Relaxed structures: P6/mmm HfB2(11-20) on Fm-3m Ni(100)

2 cells of HfB2(11-20) on 6 of Ni(100), with [0001] along [001]; the film is strained by −0.2% and −4.1% in the plane and +0.2% along its normal. The learned potential PET-MAD placed the film on the substrate, for up to three pairs of terminations. DFT then relaxed up to 6 Å on each side of the interface, with the rest of the substrate held and the rest of the film rigid, and the same atoms of each slab alone.

The interface (32 B, 16 Hf and 42 Ni atoms), relaxed in r2SCAN+rVV10:
90
Lattice="2.4529 2.4529 0 -7.3588 7.3588 0 0 0 38.4" pbc="T T F"
Ni 0 0 7.537
Ni -2.453 2.453 7.537
Ni 0 2.453 7.537
Ni -4.906 4.906 7.537
Ni -2.453 4.906 7.537
Ni -4.906 7.359 7.537
Ni -1.226 1.226 9.271
Ni 1.226 1.226 9.271
Ni -3.679 3.679 9.271
Ni -1.226 3.679 9.271
Ni -6.132 6.132 9.271
Ni -3.679 6.132 9.271
Ni 0 0 11.006
Ni -2.453 2.453 11.006
Ni 0 2.453 11.006
Ni -4.906 4.906 11.006
Ni -2.453 4.906 11.006
Ni -4.906 7.359 11.006
Ni -1.226 1.226 12.741
Ni 1.226 1.226 12.741
Ni -3.679 3.679 12.741
Ni -1.226 3.679 12.741
Ni -6.132 6.132 12.741
Ni -3.679 6.132 12.741
Ni 2.438 2.437 14.453
Ni -2.438 2.466 14.465
Ni 0.018 2.468 14.452
Ni -2.437 4.922 14.453
Ni -4.919 7.345 14.465
Ni -2.467 7.342 14.452
Ni 1.157 1.172 16.16
Ni -1.153 1.28 16.16
Ni -3.624 3.75 16.16
Ni -1.213 3.689 16.164
Ni -3.732 6.06 16.16
Ni -3.688 8.573 16.164
Ni 0.178 3.004 17.925
Ni -1.89 5.075 17.927
Ni -3.003 7.183 17.925
Ni -5.073 9.251 17.927
Ni -2.024 2.87 18.737
Ni -5.321 6.932 18.736
Hf 0.007 1.221 19.73
Hf -3.673 4.9 19.73
B -0.05 3.64 19.852
B -1.253 4.843 19.853
B -3.639 7.41 19.852
B -4.842 8.613 19.853
B 1.849 1.848 21.377
Hf -1.847 3.045 21.413
B 0.618 3.046 21.376
B -1.847 5.511 21.377
B -3.045 6.742 21.376
Hf -5.497 6.755 21.413
Hf 0.007 1.221 22.968
B 0.001 3.668 22.968
Hf -3.672 4.9 22.968
B -1.224 4.894 22.968
B -3.667 7.359 22.968
B -4.893 8.585 22.968
Hf -1.835 3.058 24.547
B 0.62 3.059 24.541
B -1.833 5.513 24.541
Hf -5.509 6.742 24.547
B -3.058 6.74 24.541
B -5.511 9.194 24.541
Hf 0.007 1.221 26.114
B 0.007 3.674 26.114
Hf -3.672 4.9 26.114
B -1.219 4.9 26.114
B -3.672 7.353 26.114
B -4.899 8.579 26.114
Hf -1.833 3.06 27.695
B 0.619 3.061 27.673
B -1.832 5.511 27.672
Hf -5.513 6.74 27.695
B -3.06 6.741 27.673
B -5.511 9.191 27.672
Hf 0.007 1.221 29.264
B 0.005 3.674 29.252
Hf -3.672 4.9 29.264
B -1.219 4.899 29.252
B -3.674 7.353 29.252
B -4.899 8.578 29.252
B 1.833 1.848 30.781
B 0.634 3.044 30.781
B -1.846 5.528 30.781
B -3.046 6.723 30.781
Hf -1.835 3.061 30.882
Hf -5.514 6.74 30.882

The strained slab of P6/mmm HfB2(11-20) alone (32 B and 16 Hf atoms), relaxed in r2SCAN+rVV10:
48
Lattice="2.4529 2.4529 0 -7.3588 7.3588 0 0 0 25.6" pbc="T T F"
Hf 0.004 1.211 7.193
Hf -3.675 4.891 7.193
B -0.015 3.684 7.339
B -1.2 4.869 7.339
B -3.694 7.363 7.339
B -4.88 8.548 7.339
B 0.624 3.045 8.837
Hf -1.834 3.05 8.836
B -1.839 5.508 8.836
Hf -5.514 6.73 8.836
B -3.055 6.724 8.837
B -5.519 9.188 8.836
Hf 0.006 1.21 10.44
B 0.008 3.661 10.43
Hf -3.674 4.89 10.44
B -1.223 4.892 10.43
B -3.672 7.341 10.43
B -4.903 8.572 10.43
Hf -1.834 3.05 12.02
B 0.618 3.051 12.006
B -1.833 5.502 12.006
Hf -5.514 6.73 12.02
B -3.062 6.73 12.006
B -5.513 9.182 12.006
Hf 0.006 1.211 13.581
B 0.006 3.663 13.581
Hf -3.674 4.89 13.581
B -1.221 4.89 13.581
B -3.674 7.343 13.581
B -4.9 8.569 13.581
B 0.617 3.051 15.14
B -1.834 5.501 15.139
B -3.062 6.731 15.14
B -5.513 9.181 15.139
Hf -1.835 3.05 15.161
Hf -5.514 6.73 15.161
Hf 0.005 1.211 16.731
B 0.004 3.664 16.719
Hf -3.674 4.89 16.731
B -1.221 4.889 16.719
B -3.676 7.343 16.719
B -4.901 8.568 16.719
B 1.831 1.838 18.248
B 0.632 3.034 18.248
B -1.848 5.518 18.248
B -3.047 6.713 18.248
Hf -1.837 3.051 18.349
Hf -5.516 6.73 18.349
